Relaxed structures from a DFT study of an N vacancy near the interface of Si3N4 on the polar faces of GaN

They can include metastable forms and reference structures, such as a clean host or a free molecule. Learned potentials proposed many of the starting structures, and made any amorphous part.

A periodic cell (Ga75H21N145Si50, net moment 1 μB), relaxed in r2SCAN:
291
Lattice="11.4786 0 0 -0.4415 11.4701 0 -0.2932 -0.2245 23.9293" pbc="T T T"
H 7.207 10.326 0.037
N 10.168 1.223 0.457
N 0.027 6.61 0.557
N 9.18 4.393 0.695
N 1.695 0.429 0.837
N 6.999 1.964 0.799
N 3.845 2.714 0.846
N 0.763 3.556 0.846
N 6.131 4.983 0.768
N 2.171 8.853 0.832
N 10.545 9.629 0.78
N 4.317 11.098 0.819
N 3.057 5.775 0.858
N 8.305 7.353 0.927
N 5.265 8.079 0.894
N 7.42 10.407 1.021
Ga 8.743 2.494 1.26
Ga 10.135 7.835 1.348
Ga 9.239 10.966 1.316
Ga 0.409 1.671 1.367
Ga 5.697 3.172 1.412
Ga 10.949 4.864 1.427
Ga 4.75 6.263 1.414
Ga 1.783 7.025 1.364
Ga 0.847 10.18 1.383
Ga 6.54 0.281 1.476
Ga 3.375 0.906 1.466
Ga 2.585 4.086 1.465
Ga 7.847 5.56 1.46
Ga 3.918 9.335 1.499
Ga 7.001 8.614 1.556
N 0.36 1.745 3.337
N 8.798 2.51 3.272
N 10.967 4.834 3.343
N 1.693 7.093 3.348
N 10.108 7.849 3.307
N 9.225 10.942 3.292
N 6.538 0.206 3.417
N 3.475 0.957 3.41
N 5.657 3.268 3.368
N 2.571 4.009 3.405
N 7.875 5.554 3.377
N 4.815 6.322 3.38
N 3.91 9.368 3.414
N 0.819 10.127 3.356
N 7.004 8.617 3.459
Ga 1.683 0.455 3.987
Ga 10.095 1.243 3.987
Ga 7.015 2.01 3.965
Ga 3.903 2.745 4.028
Ga 0.805 3.514 3.998
Ga 9.21 4.275 3.983
Ga 6.104 5.038 4.019
Ga 3.025 5.813 3.982
Ga -0.051 6.605 4.014
Ga 8.353 7.338 4.011
Ga 2.122 8.864 4.019
Ga 10.534 9.65 3.967
Ga 7.463 10.431 4.003
Ga 5.232 8.088 4.053
Ga 4.343 11.162 4.053
N 10.096 1.242 5.945
N 7.008 2.009 5.928
N 9.211 4.29 5.93
N 3.024 5.817 5.943
N 8.344 7.352 5.948
N 10.531 9.657 5.921
N 7.46 10.427 5.949
N 1.687 0.47 5.953
N 3.904 2.76 5.975
N 0.81 3.524 5.951
N 6.117 5.049 5.958
N -0.068 6.591 5.959
N 5.23 8.106 5.982
N 2.131 8.883 5.966
N 4.341 11.17 5.992
Ga 6.562 0.226 6.575
Ga 3.446 0.981 6.608
Ga 0.382 1.746 6.619
Ga 8.766 2.509 6.58
Ga 5.673 3.266 6.593
Ga 2.576 4.039 6.598
Ga 10.974 4.797 6.588
Ga 7.883 5.567 6.571
Ga 4.786 6.313 6.596
Ga 1.711 7.092 6.588
Ga 10.1 7.891 6.59
Ga 7.009 8.635 6.562
Ga 3.899 9.379 6.602
Ga 0.809 10.164 6.606
Ga 9.226 10.929 6.591
N 6.551 0.223 8.525
N 8.761 2.521 8.526
N 5.665 3.272 8.543
N 10.978 4.798 8.537
N 7.875 5.588 8.51
N 4.791 6.311 8.539
N 1.71 7.093 8.529
N 10.101 7.925 8.534
N 7.006 8.647 8.498
N 3.901 9.366 8.54
N 9.233 10.94 8.542
N 3.447 0.988 8.558
N 0.395 1.751 8.59
N 2.574 4.042 8.555
N 0.816 10.17 8.571
Ga 9.192 4.318 9.144
Ga -0.075 6.61 9.115
Ga 8.333 7.378 9.128
Ga 5.255 8.096 9.134
Ga 7.458 10.427 9.131
Ga 4.327 11.163 9.133
Ga 10.089 1.258 9.185
Ga 6.995 2.007 9.162
Ga 3.895 2.772 9.204
Ga 0.83 3.538 9.24
Ga 6.122 5.05 9.178
Ga 3.026 5.82 9.199
Ga 2.128 8.874 9.184
Ga 1.711 0.462 9.265
Ga 10.545 9.696 9.264
N -0.11 6.635 11.025
N 8.338 7.412 11.047
N 10.073 1.294 11.123
N 6.988 1.998 11.117
N 9.165 4.358 11.073
N 6.126 5.033 11.137
N 3.03 5.83 11.146
N 5.294 8.07 11.072
N 2.135 8.846 11.127
N 7.463 10.449 11.064
N 4.298 11.119 11.064
N 3.889 2.78 11.156
N 0.822 3.558 11.239
N 1.734 0.45 11.253
N 10.553 9.761 11.287
Ga 6.507 0.186 11.628
Ga 8.755 2.58 11.727
Ga 5.666 3.248 11.748
Ga 10.929 4.877 11.663
Ga 7.859 5.672 11.741
Ga 1.634 7.048 11.714
Ga 7.028 8.667 11.693
Ga 3.944 9.304 11.655
Ga 3.518 0.978 11.818
Ga 0.363 1.736 11.841
Ga 4.814 6.317 11.779
Ga 10.087 7.925 11.751
Ga 9.149 11.041 11.829
Ga 2.601 4.08 11.916
Ga 0.916 10.12 11.964
H 3.943 1.07 13.396
H 0.231 1.494 13.376
N 6.328 -0.041 13.48
N 8.798 2.931 13.605
N 10.696 5.159 13.594
N 1.299 7.055 13.607
N 3.942 8.751 13.55
N 7.304 8.81 13.594
N 8.028 5.902 13.667
N 4.958 6.122 13.693
N 10.022 7.839 13.652
N 5.598 3.116 13.799
N 2.936 4.225 13.798
N 9.053 -0.029 13.862
N 1.474 9.771 13.893
H 6.564 3.368 14.041
H -0.126 4.478 14.009
H 4.083 9.651 14.028
Si 9.026 4.595 14.115
Si 8.41 7.573 14.184
Si 7.118 10.44 14.199
Si -0.267 6.784 14.254
Si 2.271 8.276 14.26
H 0.401 2.591 14.423
Si 4.546 4.576 14.359
H 9.386 10.996 14.395
Si 5.682 1.25 14.453
Si 4.675 7.499 14.633
Si 8.757 1.604 14.731
N 0.508 3.324 15.131
Si 2.127 3.844 15.251
Si 0.917 10.457 15.29
N 7.181 1.501 15.456
N 1.596 0.652 15.57
N 3.155 7.598 15.575
N 10.704 10.549 15.721
N 4.803 0.487 15.82
N 3.32 2.689 15.837
N 9.161 4.295 15.772
N 10.088 1.733 15.904
N 8.403 7.874 15.912
N 6.885 10.342 15.912
N -0.419 6.754 16.019
N 4.713 4.762 16.098
N 5.525 7.942 16.071
Si 3.126 1.093 16.249
Si 10.566 3.381 16.156
Si -0.075 0.708 16.306
H 9.068 5.078 16.407
N 1.905 5.175 16.396
Si 6.989 8.711 16.492
Si 6.551 0.329 16.582
N 1.327 9.657 16.847
Si 9.769 7.566 16.917
Si 4.491 3.261 16.966
Si 4.038 7.961 17.014
Si 3.41 5.323 17.182
Si 0.466 5.701 17.156
Si -0.295 10.075 17.321
H 6.582 2.741 17.617
N 11.036 4.151 17.596
N 5.683 2.266 17.716
H 6.784 6.051 17.845
N 2.77 1.276 17.929
N -0.056 0.221 18.034
N 10.298 8.864 18.003
Si 2.602 9.469 18.009
N 9.378 6.394 18.096
N 3.951 6.619 18.115
N 3.472 3.941 18.191
N 7.064 8.837 18.192
N 7.105 0.277 18.264
H 2.501 0.44 18.433
N 0.604 6.69 18.611
H 8.759 2.015 18.704
Si 7.905 5.961 18.797
Si 2.681 2.663 18.937
Si 7.442 10.368 18.948
Si 10.049 3.828 19.038
N 9.679 2.139 19.117
Si 5.948 1.234 19.211
N 8.322 4.375 19.319
Si 10.43 0.633 19.438
Si 10.554 6.46 19.373
N 2.046 8.819 19.559
N 9.038 10.634 19.576
Si 6.504 8.133 19.719
Si 10.144 9.253 19.715
Si 4.229 6.243 19.822
N 5.012 -0.104 19.963
N 1.291 2.967 19.953
Si 1.569 7.206 20.009
N 10.905 4.916 20.073
N 3.791 2.268 20.167
N 5.407 4.887 20.16
N 7.489 6.85 20.245
N 4.877 7.933 20.232
N 2.544 5.802 20.321
N 9.912 7.712 20.343
N 6.384 2.47 20.382
N 6.66 9.755 20.359
Si 7.103 4.027 20.456
N 2.161 0.272 20.562
Si 1.105 4.594 20.614
Si 3.799 0.702 20.828
Si 4.872 3.359 20.763
N -0.059 9.848 20.778
Si 1.688 10.03 20.765
Si 4.802 9.713 20.865
Si 1.15 1.569 21.077
N 11.013 0.918 21.167
H -0.44 10.683 21.239
Si 8.695 7.334 21.484
N 0.693 7.318 21.621
H 0.162 8.191 21.586
N 3.17 9.875 21.775
Si 7.291 10.07 21.954
N 8.381 0.262 22.174
N 7.356 4.291 22.184
N 0.754 4.789 22.323
N 8.218 8.708 22.34
N 4.513 3.639 22.422
N 9.536 5.988 22.378
N 4.122 0.936 22.496
Si 9.817 1.239 22.516
N 10.113 3.008 22.536
N 5.561 10.13 22.452
H 7.59 0.786 22.57
N 1.69 2.286 22.552
H 5.496 6.117 22.561
Si -0.176 6.196 22.673
Si 8.964 4.368 22.85
Si 5.782 4.72 22.952
Si 4.087 10.832 23.012
Si 3.439 2.398 23.055
Si 0.379 3.322 23.057
H 1.943 8.623 23.74
H 10.184 9.387 23.688
H 7.96 7.291 23.846
H 5.007 7.913 23.804

A periodic cell (Ga75H21N145Si50, charge +1), relaxed in r2SCAN:
291
Lattice="11.4786 0 0 -0.4415 11.4701 0 -0.2932 -0.2245 23.9293" pbc="T T T"
H 7.211 10.314 0.034
N 10.184 1.201 0.476
N -0.01 6.571 0.579
N 9.154 4.375 0.676
N 1.701 0.403 0.844
N 6.996 1.951 0.8
N 6.127 4.986 0.769
N 2.165 8.827 0.83
N 10.545 9.605 0.788
N 4.338 11.074 0.818
N 3.829 2.693 0.878
N 0.744 3.521 0.874
N 3.042 5.751 0.853
N 8.299 7.341 0.931
N 5.26 8.064 0.886
N 7.424 10.391 1.018
Ga 8.743 2.474 1.255
Ga 9.243 10.947 1.324
Ga 0.414 1.636 1.394
Ga 5.694 3.164 1.404
Ga 10.921 4.831 1.436
Ga 4.735 6.249 1.413
Ga 1.765 6.998 1.358
Ga 10.123 7.819 1.364
Ga 0.844 10.157 1.388
Ga 6.554 0.268 1.484
Ga 3.38 0.878 1.474
Ga 2.569 4.067 1.478
Ga 7.84 5.549 1.462
Ga 3.914 9.317 1.492
Ga 6.996 8.602 1.553
N 8.8 2.496 3.271
N 10.96 4.815 3.349
N 1.688 7.077 3.344
N 10.105 7.837 3.317
N 9.226 10.927 3.299
N 6.542 0.194 3.422
N 3.478 0.938 3.416
N 0.364 1.724 3.356
N 5.658 3.257 3.365
N 2.567 3.996 3.415
N 7.875 5.542 3.379
N 4.809 6.311 3.378
N 3.909 9.355 3.408
N 0.819 10.112 3.36
N 7.002 8.605 3.457
Ga 1.688 0.437 3.994
Ga 10.094 1.229 3.99
Ga 7.017 1.999 3.961
Ga 3.905 2.73 4.021
Ga 0.802 3.498 4.001
Ga 9.205 4.259 3.986
Ga 6.101 5.027 4.011
Ga 3.021 5.8 3.978
Ga -0.055 6.588 4.011
Ga 8.35 7.327 4.01
Ga 5.23 8.076 4.046
Ga 2.122 8.848 4.012
Ga 10.536 9.637 3.971
Ga 7.465 10.418 4.003
Ga 4.348 11.148 4.052
N 7.013 2 5.928
N 9.215 4.28 5.933
N 3.026 5.808 5.94
N 8.347 7.346 5.948
N 10.537 9.65 5.927
N 1.695 0.461 5.961
N 10.1 1.233 5.951
N 3.908 2.75 5.971
N 0.812 3.514 5.954
N 6.121 5.04 5.953
N -0.065 6.581 5.957
N 5.234 8.1 5.979
N 2.134 8.875 5.961
N 7.465 10.419 5.952
N 4.348 11.164 5.993
Ga 6.568 0.219 6.572
Ga 3.453 0.975 6.606
Ga 0.387 1.738 6.617
Ga 8.77 2.501 6.577
Ga 5.677 3.256 6.58
Ga 2.58 4.028 6.587
Ga 10.979 4.788 6.583
Ga 7.888 5.558 6.557
Ga 4.789 6.305 6.579
Ga 1.714 7.085 6.576
Ga 10.106 7.882 6.58
Ga 7.013 8.628 6.554
Ga 3.901 9.375 6.587
Ga 0.817 10.156 6.603
Ga 9.23 10.921 6.589
N 6.56 0.219 8.533
N 8.77 2.517 8.528
N 5.672 3.266 8.533
N 2.583 4.034 8.547
N 10.99 4.794 8.537
N 7.889 5.583 8.498
N 4.798 6.308 8.525
N 1.718 7.094 8.519
N 10.112 7.921 8.529
N 7.014 8.644 8.498
N 3.905 9.373 8.527
N 9.24 10.936 8.546
N 3.458 0.99 8.563
N 0.405 1.748 8.592
N 0.83 10.17 8.574
Ga 9.205 4.315 9.131
Ga 6.135 5.045 9.144
Ga -0.063 6.607 9.101
Ga 8.345 7.371 9.103
Ga 5.25 8.099 9.096
Ga 7.468 10.425 9.123
Ga 4.333 11.162 9.127
Ga 10.101 1.256 9.178
Ga 7.003 2.009 9.153
Ga 3.906 2.775 9.198
Ga 0.843 3.535 9.235
Ga 3.029 5.813 9.17
Ga 2.142 8.871 9.171
Ga 10.559 9.693 9.247
Ga 1.722 0.466 9.261
N -0.091 6.641 11.016
N 8.354 7.41 11.034
N 5.281 8.084 11.036
N 10.089 1.291 11.12
N 6.998 2.006 11.115
N 9.184 4.362 11.065
N 6.146 5.036 11.099
N 3.03 5.827 11.116
N 2.159 8.844 11.122
N 7.476 10.44 11.082
N 4.306 11.125 11.069
N 3.908 2.794 11.162
N 0.842 3.563 11.241
N 1.753 0.463 11.263
N 10.578 9.761 11.277
Ga 6.516 0.199 11.613
Ga 10.95 4.882 11.649
Ga 7.023 8.648 11.604
Ga 8.771 2.582 11.706
Ga 5.684 3.271 11.746
Ga 7.872 5.664 11.715
Ga 4.811 6.312 11.693
Ga 1.653 7.048 11.696
Ga 10.106 7.925 11.72
Ga 3.95 9.315 11.662
Ga 3.54 0.997 11.808
Ga 0.376 1.747 11.846
Ga 9.179 11.038 11.81
Ga 2.619 4.091 11.922
Ga 0.946 10.125 11.935
H 4.039 1.152 13.404
H 0.227 1.538 13.383
N 6.313 -0.008 13.471
N 8.827 2.93 13.583
N 10.724 5.192 13.58
N 5.046 6.223 13.592
N 1.347 7.08 13.604
N 10.016 7.863 13.625
N 4.048 8.747 13.617
N 7.051 8.655 13.603
N 8.046 5.886 13.653
N 9.047 -0.095 13.846
N 5.631 3.2 13.818
N 2.992 4.324 13.797
N 1.589 9.8 13.859
H 6.605 3.436 14.045
H -0.086 4.525 14
H 4.136 9.678 14.05
Si 9.063 4.591 14.093
Si 8.435 7.52 14.195
Si 2.368 8.274 14.226
Si 7.067 10.453 14.172
Si 4.601 4.722 14.321
Si -0.241 6.821 14.252
Si 5.439 7.731 14.301
Si 5.675 1.323 14.432
H 0.513 2.679 14.437
H 9.376 10.945 14.4
Si 8.784 1.612 14.712
N 0.578 3.417 15.144
Si 0.986 10.606 15.172
Si 2.192 3.986 15.285
N 7.202 1.52 15.434
N 1.675 0.792 15.496
N 10.793 10.643 15.66
N 4.836 0.57 15.837
N 10.137 1.784 15.844
N 9.183 4.321 15.752
N 2.885 7.79 15.837
N 3.351 2.858 15.935
N 5.646 7.824 15.925
N 8.465 7.945 15.877
N 6.869 10.325 15.862
N -0.387 6.79 16.013
Si 10.606 3.435 16.127
N 4.647 5.044 16.06
Si -0.002 0.805 16.254
Si 3.187 1.233 16.268
H 9.085 5.116 16.373
N 1.978 5.346 16.369
Si 6.583 0.291 16.499
Si 6.964 8.674 16.462
Si 3.467 6.252 16.587
N 1.456 9.91 16.766
Si 9.808 7.612 16.893
Si 2.779 8.968 17.01
Si 4.4 3.598 17.058
H 6.493 2.628 17.219
Si 0.507 5.738 17.171
Si -0.208 10.173 17.271
N 11.056 4.188 17.578
N 5.627 2.57 17.757
H 6.726 6.141 17.803
N 2.787 1.255 17.939
N 10.438 8.906 17.935
N 0.014 0.306 17.978
N 9.337 6.446 18.066
N 7.178 8.956 18.133
N 7.112 0.382 18.173
H 2.368 0.423 18.325
N 3.34 3.972 18.347
N 3.797 6.601 18.28
N 0.569 6.69 18.652
H 8.722 1.982 18.757
Si 7.84 6.021 18.761
Si 3.645 8.171 18.938
Si 7.536 10.499 18.873
Si 2.634 2.585 19.005
Si 9.972 3.849 18.976
Si 5.956 1.367 19.106
N 9.668 2.16 19.082
N 8.24 4.416 19.256
Si 10.5 0.692 19.411
Si 3.793 5.238 19.39
Si 10.501 6.45 19.355
N 9.146 10.685 19.473
Si 6.585 8.316 19.627
Si 10.205 9.256 19.646
N 2.213 8.514 19.827
N 5.035 0.024 19.873
N 1.176 2.827 19.949
N 4.919 8.48 19.941
N 5.31 4.707 20.131
N 10.795 4.888 20.061
N 7.401 6.938 20.212
Si 1.492 6.995 20.163
N 3.715 2.253 20.273
N 2.334 5.493 20.344
N 9.876 7.732 20.3
N 6.82 9.927 20.328
N 6.428 2.393 20.427
Si 7.032 4.017 20.395
N 2.169 0.2 20.549
Si 0.926 4.427 20.632
N 0.035 9.777 20.69
Si 1.781 9.944 20.767
Si 4.988 10.024 20.788
Si 3.788 0.651 20.86
Si 4.909 3.194 20.889
Si 1.154 1.481 21.112
H -0.338 10.627 21.141
N 11.026 0.854 21.184
Si 8.662 7.364 21.459
H 0.159 8.134 21.619
N 0.619 7.224 21.692
N 3.295 9.999 21.715
Si 7.384 10.137 21.952
N 7.307 4.304 22.132
N 8.425 0.302 22.177
N 0.63 4.718 22.337
N 8.244 8.738 22.337
N 9.464 5.986 22.367
N 5.657 10.258 22.417
H 7.615 0.828 22.524
N 4.137 0.953 22.519
Si 9.84 1.223 22.532
N 10.076 2.97 22.539
N 4.528 3.601 22.497
H 5.439 6.112 22.532
N 1.672 2.25 22.573
Si -0.267 6.132 22.715
Si 8.912 4.346 22.824
Si 5.761 4.733 22.954
Si 4.154 10.864 23.019
Si 3.417 2.385 23.092
Si 0.337 3.262 23.092
H 1.927 8.595 23.739
H 10.177 9.362 23.696
H 7.967 7.26 23.848
H 5 7.879 23.796

A periodic cell (Ga75H21N145Si50, charge +1), relaxed in r2SCAN:
291
Lattice="11.4786 0 0 -0.4415 11.4701 0 -0.2932 -0.2245 23.9293" pbc="T T T"
H 7.195 10.33 0.037
N 10.172 1.211 0.48
N -0.015 6.591 0.579
N 9.149 4.383 0.675
N 6.99 1.961 0.813
N 6.124 4.994 0.761
N 2.16 8.838 0.83
N 10.539 9.617 0.786
N 4.328 11.084 0.828
N 1.694 0.415 0.86
N 3.827 2.707 0.877
N 0.734 3.535 0.882
N 3.037 5.76 0.862
N 8.294 7.351 0.931
N 5.254 8.073 0.884
N 7.415 10.401 1.021
Ga 8.74 2.485 1.249
Ga 9.234 10.957 1.315
Ga 0.404 1.649 1.39
Ga 5.688 3.176 1.398
Ga 10.914 4.849 1.429
Ga 4.734 6.257 1.402
Ga 1.758 7.01 1.35
Ga 10.118 7.83 1.356
Ga 0.838 10.166 1.383
Ga 6.542 0.276 1.481
Ga 3.377 0.891 1.47
Ga 2.562 4.074 1.474
Ga 7.836 5.558 1.453
Ga 6.99 8.611 1.546
Ga 3.909 9.326 1.49
N 8.797 2.504 3.271
N 10.955 4.826 3.348
N 1.682 7.084 3.342
N 10.101 7.844 3.314
N 9.221 10.933 3.296
N 6.537 0.2 3.426
N 3.474 0.947 3.42
N 0.358 1.732 3.359
N 5.653 3.265 3.367
N 2.562 4.001 3.416
N 7.872 5.549 3.375
N 4.807 6.317 3.374
N 3.905 9.361 3.411
N 0.814 10.118 3.361
N 6.999 8.611 3.454
Ga 7.015 2.007 3.949
Ga 1.683 0.444 3.984
Ga 10.087 1.234 3.981
Ga 3.9 2.738 4.016
Ga 0.795 3.509 3.993
Ga 9.203 4.267 3.978
Ga 6.1 5.036 4.003
Ga 3.017 5.808 3.965
Ga -0.059 6.596 4.007
Ga 8.347 7.333 4.001
Ga 5.228 8.081 4.037
Ga 2.117 8.852 4.004
Ga 10.529 9.642 3.962
Ga 7.462 10.422 3.994
Ga 4.343 11.155 4.047
N 10.095 1.234 5.945
N 7.013 2.005 5.924
N 9.216 4.284 5.928
N 6.121 5.048 5.95
N 3.022 5.813 5.933
N 8.348 7.348 5.944
N 10.532 9.65 5.922
N 7.466 10.42 5.949
N 1.689 0.464 5.964
N 3.904 2.755 5.976
N 0.807 3.522 5.952
N -0.067 6.584 5.959
N 5.233 8.102 5.973
N 2.131 8.874 5.955
N 4.345 11.168 5.997
Ga 7.892 5.562 6.549
Ga 7.013 8.628 6.543
Ga 6.572 0.221 6.554
Ga 3.448 0.978 6.594
Ga 0.376 1.746 6.599
Ga 8.772 2.507 6.567
Ga 5.679 3.263 6.562
Ga 2.573 4.037 6.575
Ga 10.975 4.794 6.585
Ga 4.783 6.309 6.568
Ga 1.71 7.086 6.573
Ga 10.105 7.883 6.58
Ga 3.897 9.371 6.572
Ga 0.81 10.15 6.585
Ga 9.231 10.923 6.581
N 6.57 0.218 8.524
N 8.775 2.521 8.52
N 5.677 3.274 8.522
N 2.577 4.04 8.543
N 10.99 4.795 8.545
N 7.901 5.582 8.493
N 4.79 6.31 8.516
N 1.717 7.093 8.519
N 10.115 7.916 8.534
N 7.017 8.638 8.49
N 3.901 9.365 8.516
N 9.248 10.936 8.541
N 3.452 0.988 8.581
N 0.387 1.757 8.58
N 0.821 10.152 8.557
Ga 7.012 2.014 9.13
Ga 3.911 2.8 9.15
Ga 9.208 4.311 9.145
Ga 6.143 5.064 9.12
Ga -0.058 6.606 9.116
Ga 8.35 7.367 9.104
Ga 5.254 8.097 9.086
Ga 7.481 10.415 9.108
Ga 4.351 11.142 9.077
Ga 1.673 0.45 9.196
Ga 10.089 1.255 9.183
Ga 0.839 3.537 9.238
Ga 3.025 5.818 9.177
Ga 2.139 8.866 9.173
Ga 10.555 9.685 9.253
N -0.076 6.633 11.034
N 8.362 7.403 11.035
N 5.285 8.09 11.022
N 10.078 1.286 11.132
N 7.004 2.013 11.086
N 9.19 4.346 11.088
N 6.156 5.064 11.065
N 3.029 5.815 11.126
N 2.161 8.843 11.121
N 7.491 10.429 11.064
N 4.319 11.114 11.055
N 1.701 0.439 11.212
N 3.918 2.788 11.164
N 0.849 3.553 11.244
N 10.58 9.753 11.286
Ga 3.48 0.975 11.436
Ga 6.545 0.196 11.561
Ga 7.029 8.64 11.605
Ga 8.768 2.569 11.742
Ga 5.71 3.308 11.684
Ga 10.959 4.876 11.672
Ga 7.883 5.663 11.726
Ga 4.812 6.32 11.683
Ga 1.665 7.052 11.738
Ga 10.113 7.914 11.733
Ga 3.947 9.299 11.672
Ga 9.184 11.028 11.827
Ga 0.362 1.748 11.854
Ga 2.612 4.088 11.954
Ga 0.944 10.103 11.97
N 6.409 0.068 13.421
H 0.253 1.507 13.382
N 8.774 2.892 13.639
N 10.745 5.167 13.601
N 5.034 6.244 13.574
N 1.377 7.106 13.646
N 10.028 7.84 13.629
N 7.061 8.656 13.594
N 4.074 8.791 13.6
N 5.784 3.345 13.713
N 8.057 5.867 13.666
N 3.038 4.247 13.814
N 9.05 -0.108 13.913
H 6.731 3.701 13.871
N 1.592 9.838 13.856
H -0.066 4.497 14.033
H 4.159 9.714 14.049
Si 9.079 4.574 14.126
H 4.409 1.344 14.215
Si 5.871 1.532 14.221
Si 8.447 7.513 14.21
Si 7.072 10.449 14.181
Si 4.626 4.745 14.319
Si -0.217 6.817 14.277
Si 5.435 7.74 14.293
Si 2.389 8.32 14.297
H 0.561 2.613 14.513
H 9.382 10.928 14.464
Si 8.726 1.575 14.797
N 0.6 3.396 15.167
Si 0.971 10.599 15.204
Si 2.24 3.93 15.324
N 1.579 0.803 15.518
N 7.035 1.456 15.52
N 10.784 10.562 15.711
N 9.204 4.303 15.779
N 6.787 10.27 15.847
N 10.1 1.758 15.89
N 5.683 7.744 15.912
N 8.484 7.949 15.883
N 2.981 7.98 15.883
N 3.376 2.708 15.973
N -0.383 6.785 16.024
N 4.608 5.004 16.052
Si 10.63 3.409 16.156
Si -0.068 0.727 16.306
N 2.002 5.375 16.325
Si 3.045 1.092 16.431
H 9.122 5.1 16.402
N 4.016 11.221 16.407
Si 6.967 8.629 16.47
Si 6.347 0.107 16.566
Si 3.462 6.371 16.558
N 1.538 9.95 16.767
Si 9.825 7.616 16.912
Si 3.219 9.536 16.861
Si 4.37 3.55 17.06
H 6.432 2.507 17.229
Si 0.537 5.743 17.172
Si -0.096 10.106 17.31
N 11.082 4.178 17.596
N 5.538 2.393 17.709
H 6.73 6.122 17.804
N -0.007 0.248 18.014
N 2.577 1.313 18.038
N 10.471 8.882 17.967
N 9.338 6.441 18.068
N 7.152 8.917 18.141
N 7.068 0.307 18.18
N 3.774 6.67 18.25
N 3.335 3.999 18.348
H 2.151 0.522 18.497
N 0.57 6.673 18.655
H 8.727 1.986 18.755
Si 7.844 6.015 18.765
Si 3.628 8.303 18.813
Si 7.512 10.458 18.889
Si 9.991 3.841 18.995
Si 5.937 1.304 19.122
N 9.674 2.147 19.088
Si 2.586 2.656 19.053
N 8.248 4.404 19.251
Si 10.478 0.66 19.425
Si 3.793 5.306 19.354
Si 10.504 6.451 19.36
N 9.114 10.659 19.5
Si 6.532 8.286 19.64
Si 10.196 9.249 19.659
N 2.188 8.575 19.753
N 5.003 0.007 19.909
N 4.867 8.458 19.947
N 1.15 2.872 20.008
N 5.313 4.713 20.095
N 10.786 4.899 20.082
Si 1.517 7.041 20.127
N 7.387 6.923 20.218
N 3.687 2.269 20.289
N 2.347 5.531 20.343
N 9.862 7.726 20.308
N 6.788 9.894 20.342
N 6.409 2.392 20.398
Si 7.033 4.008 20.38
N 2.145 0.208 20.591
Si 0.928 4.478 20.655
N 0.015 9.779 20.713
Si 1.766 9.945 20.766
Si 4.947 9.986 20.808
Si 3.764 0.67 20.87
Si 4.897 3.215 20.863
Si 1.131 1.493 21.137
N 11.005 0.853 21.199
H -0.36 10.616 21.18
Si 8.647 7.362 21.46
H 0.155 8.147 21.602
N 0.625 7.242 21.674
N 3.262 9.971 21.749
Si 7.361 10.123 21.954
N 7.308 4.293 22.124
N 8.407 0.295 22.186
N 0.634 4.743 22.359
N 9.46 5.994 22.376
N 8.227 8.729 22.353
N 5.635 10.244 22.433
H 7.596 0.819 22.53
N 4.124 0.953 22.53
Si 9.824 1.227 22.528
N 10.074 2.977 22.545
N 4.531 3.607 22.484
H 5.445 6.114 22.521
N 1.661 2.258 22.597
Si -0.267 6.158 22.706
Si 8.912 4.353 22.817
Si 5.765 4.733 22.941
Si 4.13 10.859 23.022
Si 3.414 2.395 23.085
Si 0.331 3.279 23.097
H 1.927 8.61 23.739
H 10.171 9.371 23.694
H 7.964 7.28 23.848
H 4.994 7.896 23.794
